Relaxed structures: Sr2LuWO6

One point defect at a time was put into Sr2LuWO6: Sr vacancy; O interstitial; Sr interstitial. The perfect cell has 30 atoms. Its lattice was held, and the atoms relaxed.

A neutral Sr vacancy in Sr2LuWO6 (C2/m), 30-atom cell, relaxed in r2SCAN:
29
Lattice="-3.3833 0 4.7235 6.5549 0 4.7839 -4.9691 8.6451 -0.0302" pbc="T T T"
Sr -3.375 5.672 1.215
O -0.71 1.67 1.269
O -0.767 4.368 1.466
W -1.712 2.889 2.363
O -2.732 1.525 3.252
O 2.481 1.46 3.315
O -2.805 4.228 3.331
O -2.488 7.185 3.285
Sr -0.071 5.824 3.549
O -5.399 5.653 3.745
O -0.43 2.992 3.775
O 4.654 0 3.873
Lu 1.53 2.805 4.73
Lu -3.44 5.84 4.699
Lu -3.306 0 4.755
O 3.495 2.987 5.729
O -1.474 5.658 5.698
O -1.398 0 5.802
Sr 3.263 0 5.987
Sr -1.789 2.974 5.969
O 0.876 6.975 6.023
O 1.054 1.323 6.222
O 0.819 4.277 6.22
O -3.915 7.323 6.192
W -0.069 0 7.101
W -0.126 5.756 7.116
O -1.146 7.12 8.006
O -1.219 4.418 8.085
Sr 1.515 2.821 8.303

A neutral Sr vacancy in Sr2LuWO6 (C2/m), 30-atom cell, relaxed in PBEsol:
29
Lattice="-3.364 0 4.7056 6.5202 0 4.7677 -4.9421 8.6081 -0.0311" pbc="T T T"
Sr -3.362 5.634 1.218
O -0.69 1.668 1.263
O -0.751 4.363 1.481
W -1.704 2.881 2.353
O -2.729 1.508 3.224
O 2.463 1.469 3.287
O -2.814 4.204 3.314
O -2.479 7.139 3.256
Sr -0.069 5.812 3.533
O -0.441 2.977 3.784
O -5.383 5.631 3.753
O 4.618 0 3.881
Lu -3.284 0 4.736
Lu 1.52 2.793 4.713
Lu -3.422 5.815 4.681
O 3.485 2.986 5.688
O -1.457 5.622 5.657
O -1.381 0 5.764
Sr 3.248 0 5.975
Sr -1.784 2.974 5.955
O 0.888 6.94 6
O 1.077 1.315 6.204
O 0.827 4.245 6.217
O -3.865 7.294 6.173
W -0.061 0 7.075
W -0.126 5.727 7.09
O -1.151 7.1 7.961
O -1.236 4.404 8.051
Sr 1.509 2.796 8.27

A neutral O interstitial in Sr2LuWO6 (C2/m), 30-atom cell, relaxed in r2SCAN:
31
Lattice="-3.3833 0 4.7235 6.5549 0 4.7839 -4.9691 8.6451 -0.0302" pbc="T T T"
O -1.957 4.022 0.549
O -0.712 1.475 1.348
Sr -3.528 5.728 1.287
O -0.11 4.081 1.885
W -1.67 2.913 2.203
W -1.792 8.45 2.393
O 2.224 1.301 3.247
O -2.72 4.186 3.252
Sr -0.181 0.033 3.531
O -2.489 1.427 3.493
O -5.278 6.039 3.486
O -2.683 7.247 3.587
O 4.605 0.063 3.697
Sr -0.088 5.64 3.692
O -0.394 2.729 3.816
Lu 1.578 2.747 4.734
Lu 1.542 8.576 4.706
Lu -3.614 5.441 4.875
O -1.511 5.575 5.733
O -6.572 8.279 5.791
O 0.666 1.065 5.942
Sr -1.701 2.678 5.861
O 0.647 7.042 5.94
Sr -1.837 8.422 5.896
O 3.194 2.244 6.111
O 0.842 4.247 6.2
O -4.213 6.98 6.298
W -0.193 5.669 7.12
O -1.238 7.051 8.003
Sr 1.588 2.601 8.109
O -1.026 4.371 8.229

A neutral O interstitial in Sr2LuWO6 (C2/m), 30-atom cell, relaxed in PBEsol:
31
Lattice="-3.364 0 4.7056 6.5202 0 4.7677 -4.9421 8.6081 -0.0311" pbc="T T T"
O -1.958 3.993 0.535
Sr -3.506 5.698 1.29
O -0.692 1.45 1.367
O -0.106 4.064 1.869
W -1.661 2.896 2.201
W -1.783 8.414 2.383
O 2.202 1.31 3.222
O -2.719 4.182 3.227
Sr -0.174 0.048 3.527
O -2.472 1.448 3.509
O -5.26 6.039 3.489
O -2.685 7.222 3.582
O 4.572 0.077 3.702
Sr -0.08 5.609 3.67
O -0.386 2.738 3.814
Lu 1.579 2.742 4.724
Lu 1.538 8.536 4.686
Lu -3.6 5.418 4.85
O -1.501 5.533 5.691
Sr -1.694 2.668 5.837
O -6.527 8.224 5.753
Sr -1.841 8.371 5.849
O 0.674 1.052 5.908
O 0.667 6.979 5.889
O 3.182 2.206 6.098
O 0.846 4.207 6.213
O -4.175 6.94 6.292
W -0.192 5.648 7.089
O -1.24 7.052 7.927
Sr 1.598 2.58 8.08
O -1.043 4.384 8.221

A neutral Sr interstitial in Sr2LuWO6 (C2/m), 30-atom cell, relaxed in r2SCAN:
31
Lattice="-3.3833 0 4.7235 6.5549 0 4.7839 -4.9691 8.6451 -0.0302" pbc="T T T"
Sr -3.051 5.529 0.929
O -0.649 1.242 1.689
W -1.682 2.875 2.367
Sr -4.403 7.763 2.717
O -2.62 4.357 3.13
O 2.033 1.124 3.439
O -0.094 3.296 3.588
Sr -0.007 5.764 3.593
O -2.192 7.125 3.553
O 4.749 0.341 3.708
O -5.115 5.77 3.654
O -2.652 1.785 3.78
Sr -0.477 1.053 4.203
Lu -3.237 5.671 4.738
Lu 1.713 2.883 4.828
O -6.436 8.162 5.643
O 0.645 7.023 5.741
O 3.518 2.443 5.824
O -4.181 4.07 5.785
O -1.459 5.313 5.806
Sr -1.59 8.536 5.787
O -3.871 7.317 6.131
O 0.545 1.664 6.233
O 1.209 4.461 6.153
Sr -1.928 2.927 6.281
W -0.013 5.657 7.058
W -4.98 8.61 7.081
O -1.08 7.078 7.928
O -0.715 4.239 8.242
Sr 1.642 2.913 8.276
Lu -1.797 8.597 9.359

A neutral Sr interstitial in Sr2LuWO6 (C2/m), 30-atom cell, relaxed in PBEsol:
31
Lattice="-3.364 0 4.7056 6.5202 0 4.7677 -4.9421 8.6081 -0.0311" pbc="T T T"
Sr -3.043 5.507 0.916
O -0.63 1.232 1.697
W -1.665 2.861 2.352
Sr -4.389 7.73 2.703
O -2.617 4.347 3.103
O 2.01 1.115 3.428
O -2.18 7.105 3.546
O -0.1 3.276 3.575
O -5.099 5.749 3.636
Sr -0.017 5.742 3.582
O 4.725 0.356 3.706
O -2.616 1.774 3.76
Sr -0.454 1.041 4.213
Lu -3.225 5.652 4.717
Lu 1.706 2.873 4.804
O -6.391 8.121 5.635
O 0.624 7.003 5.727
O 3.502 2.441 5.803
O -4.168 4.049 5.753
O -1.453 5.266 5.776
Sr -1.577 8.503 5.769
O 1.213 4.445 6.113
O -3.83 7.286 6.115
O 0.558 1.66 6.221
Sr -1.924 2.902 6.266
W -0.02 5.632 7.027
W -4.95 8.579 7.065
O -1.094 7.042 7.908
Sr 1.645 2.912 8.231
O -0.704 4.203 8.19
Lu -1.777 8.56 9.327
